Relaxed structures from a DFT study of Ni on Sc's site at the antiphase boundary on (111) in Al3Sc (Pm-3m); with a shift of 1/2[1-10]

They can include metastable forms, forms that only their symmetry keeps from distorting, and reference structures, such as a clean host or a free molecule. Many lattices were held, and may come from another functional. Learned potentials proposed many of the starting structures, and made any amorphous part.

A periodic cell with the fault and a point defect at one site (90 Al, 1 Ni and 29 Sc atoms), relaxed in r2SCAN:
120
Lattice="8.668 -5.0045 0 0 10.0089 0 -1.3233 -0.764 23.8089" pbc="T T T"
Al 8.591 -3.385 1.222
Sc 5.723 -3.343 1.204
Al 4.265 -0.871 1.209
Al 7.161 -0.853 1.22
Sc 2.8 1.614 1.205
Al 5.716 1.636 1.223
Al 1.38 4.126 1.209
Al 4.277 4.129 1.223
Sc -0.032 6.624 1.204
Al 2.844 6.625 1.22
Al 1.366 9.13 1.222
Al 7.092 4.092 1.335
Ni 5.185 2.991 3.171
Al 7.147 -4.262 3.589
Sc 2.846 -1.716 3.557
Al 5.728 -1.709 3.571
Al 1.388 0.799 3.576
Al 4.273 0.792 3.569
Al 7.102 0.924 3.569
Sc -0.061 3.319 3.557
Al 2.824 3.302 3.569
Al 4.354 5.685 3.569
Al 1.386 5.812 3.571
Al -0.116 8.317 3.589
Al 4.362 2.516 5.805
Al 4.293 -2.553 5.921
Al 7.196 -2.532 5.928
Sc 5.736 -0.061 5.942
Al 2.862 -0.022 5.913
Al 1.414 2.487 5.913
Al 7.164 2.51 5.868
Al 5.757 4.946 5.868
Al -0.062 4.991 5.921
Sc 2.817 4.995 5.942
Al 1.407 7.494 5.928
Sc -0.008 -0.007 5.953
Sc 5.744 -3.356 8.311
Al 1.404 -0.857 8.298
Al 7.179 -0.853 8.293
Al 4.309 -0.85 8.288
Al -0.039 1.641 8.298
Sc 2.857 1.647 8.286
Al 5.739 1.637 8.266
Al 4.289 4.149 8.266
Al 1.421 4.154 8.288
Al 7.209 4.16 8.279
Sc -0.033 6.649 8.311
Al 2.853 6.64 8.293
Sc 5.755 3.32 10.537
Sc 2.87 -1.685 10.566
Sc -0.022 3.324 10.566
Al 1.42 0.817 10.72
Al 7.188 0.814 10.717
Al 4.301 5.814 10.717
Al 7.205 -4.185 10.771
Al 5.759 -1.684 10.773
Al 4.315 0.824 10.766
Al 2.873 3.322 10.766
Al 1.423 5.826 10.773
Al -0.02 8.328 10.771
Al 4.381 -2.479 13.075
Al 0.056 0.03 13.123
Al 2.939 0.024 13.072
Al 5.835 0.03 13.125
Al 1.492 2.53 13.072
Al 7.269 2.531 13.071
Al 0.046 5.03 13.075
Al 2.945 5.035 13.125
Al 5.828 5.026 13.071
Sc 7.274 -2.478 13.274
Sc 4.386 2.53 13.277
Sc 1.493 7.535 13.274
Sc 4.394 -0.8 15.543
Sc 1.506 4.202 15.543
Sc 7.283 4.203 15.546
Al 5.828 -3.311 15.553
Al 1.509 -0.792 15.552
Al 7.288 -0.793 15.551
Al 0.07 1.699 15.552
Al 2.939 1.694 15.554
Al 5.847 1.7 15.553
Al 4.398 4.21 15.553
Al 0.048 6.699 15.553
Al 2.959 6.704 15.551
Al 7.285 -4.137 17.928
Al 2.941 -1.64 17.92
Al 5.84 -1.636 17.926
Sc 1.506 0.867 17.913
Al 4.396 0.867 17.93
Sc 7.285 0.867 17.911
Al 0.052 3.364 17.92
Al 2.951 3.37 17.93
Al 5.832 3.365 17.93
Al 1.505 5.872 17.926
Sc 4.395 5.872 17.911
Al 0.062 8.374 17.928
Al 4.395 -2.465 20.283
Sc 7.283 -2.468 20.302
Al 0.056 0.03 20.289
Al 2.95 0.031 20.286
Al 5.836 0.032 20.29
Al 1.504 2.536 20.286
Sc 4.394 2.535 20.325
Al 7.284 2.54 20.289
Al 0.065 5.036 20.283
Al 2.947 5.035 20.29
Al 5.843 5.034 20.289
Sc 1.506 7.538 20.302
Al 5.839 -3.306 22.658
Al 1.496 -0.807 22.656
Sc 4.391 -0.803 22.658
Al 7.281 -0.803 22.654
Al 0.051 1.696 22.656
Al 2.94 1.695 22.664
Al 5.834 1.701 22.681
Sc 1.502 4.201 22.658
Al 4.392 4.199 22.681
Sc 7.273 4.197 22.67
Al 0.058 6.707 22.658
Al 2.947 6.704 22.654

A periodic cell with the fault and a point defect at one site (90 Al, 1 Ni and 29 Sc atoms), relaxed in r2SCAN:
120
Lattice="8.668 -5.0045 0 0 10.0089 0 -1.3233 -0.764 23.8089" pbc="T T T"
Ni 2.826 2.255 0.722
Sc 5.734 -3.38 1.202
Al 7.161 -0.876 1.2
Al 1.427 -0.825 1.222
Al 4.229 -0.824 1.222
Al 0.082 1.633 1.202
Al 5.575 1.632 1.202
Sc 8.589 1.626 1.202
Al 1.383 4.135 1.199
Al 4.273 4.135 1.199
Al 7.165 4.129 1.202
Al 2.828 6.641 1.209
Al 2.827 3.2 3.44
Al 1.426 0.787 3.513
Al 4.228 0.788 3.516
Al 7.178 -4.211 3.565
Sc 2.825 -1.757 3.569
Al 5.706 -1.726 3.569
Al 7.143 0.794 3.562
Sc -0.091 3.3 3.555
Sc 5.742 3.3 3.555
Al 1.377 5.771 3.556
Al 4.275 5.771 3.553
Al -0.054 8.284 3.568
Al 4.272 -2.556 5.929
Al 7.172 -2.553 5.929
Sc -0.064 -0.056 5.944
Al 2.828 -0.064 5.914
Sc 5.718 -0.057 5.945
Al 1.381 2.448 5.896
Al 7.159 2.447 5.924
Al 4.285 2.453 5.9
Sc 2.828 4.946 5.926
Al -0.059 4.952 5.919
Al 5.714 4.952 5.92
Al 1.391 7.456 5.935
Sc 5.72 -3.385 8.305
Al 1.381 -0.882 8.299
Al 4.287 -0.875 8.296
Al 7.156 -0.881 8.303
Al -0.061 1.615 8.297
Sc 2.832 1.622 8.27
Al 5.716 1.615 8.296
Al 1.4 4.131 8.29
Al 4.268 4.124 8.293
Al 7.18 4.132 8.3
Sc -0.062 6.624 8.306
Al 2.826 6.615 8.304
Sc 2.85 -1.703 10.579
Sc -0.041 3.307 10.576
Sc 5.74 3.306 10.574
Al 1.396 0.797 10.71
Al 7.172 0.796 10.725
Al 4.284 5.799 10.722
Al 7.186 -4.198 10.774
Al 5.742 -1.702 10.775
Al 4.293 0.809 10.766
Al 2.854 3.304 10.764
Al 1.404 5.812 10.774
Al -0.036 8.312 10.775
Al 4.371 -2.479 13.079
Al 0.05 0.03 13.127
Al 2.926 0.02 13.074
Al 5.827 0.03 13.129
Al 1.479 2.525 13.075
Al 7.26 2.527 13.079
Al 0.038 5.025 13.079
Al 2.938 5.037 13.127
Al 5.818 5.025 13.078
Sc 7.263 -2.479 13.279
Sc 4.372 2.527 13.274
Sc 1.483 7.531 13.281
Sc 4.394 -0.794 15.545
Sc 1.504 4.212 15.545
Sc 7.284 4.211 15.546
Al 5.825 -3.304 15.557
Al 1.508 -0.788 15.557
Al 7.285 -0.785 15.552
Al 0.067 1.708 15.556
Al 2.936 1.702 15.561
Al 5.845 1.707 15.553
Al 4.397 4.218 15.551
Al 0.046 6.706 15.56
Al 2.956 6.711 15.556
Al 7.285 -4.125 17.929
Al 2.939 -1.63 17.925
Al 5.84 -1.624 17.925
Sc 1.506 0.877 17.931
Al 4.395 0.879 17.928
Sc 7.286 0.879 17.915
Al 0.052 3.378 17.921
Al 2.952 3.383 17.926
Al 5.832 3.376 17.92
Al 1.506 5.889 17.929
Sc 4.397 5.884 17.916
Al 0.064 8.384 17.931
Sc 7.285 -2.451 20.297
Al 4.394 -2.449 20.29
Al 0.061 0.049 20.308
Al 2.954 0.049 20.305
Al 5.839 0.046 20.287
Al 1.508 2.566 20.283
Sc 4.399 2.553 20.297
Al 7.29 2.556 20.288
Al 0.067 5.061 20.287
Al 2.95 5.062 20.29
Al 5.845 5.051 20.283
Sc 1.509 7.569 20.317
Al 7.286 -0.782 22.649
Al 0.052 1.719 22.64
Al 2.957 1.72 22.64
Sc 1.506 4.246 22.648
Al 4.393 4.222 22.649
Al 5.854 -3.299 22.662
Sc 4.414 -0.806 22.652
Al 5.823 1.706 22.662
Sc 7.263 4.198 22.651
Al 0.065 6.737 22.667
Al 2.947 6.738 22.668
Al 1.505 -0.703 22.774
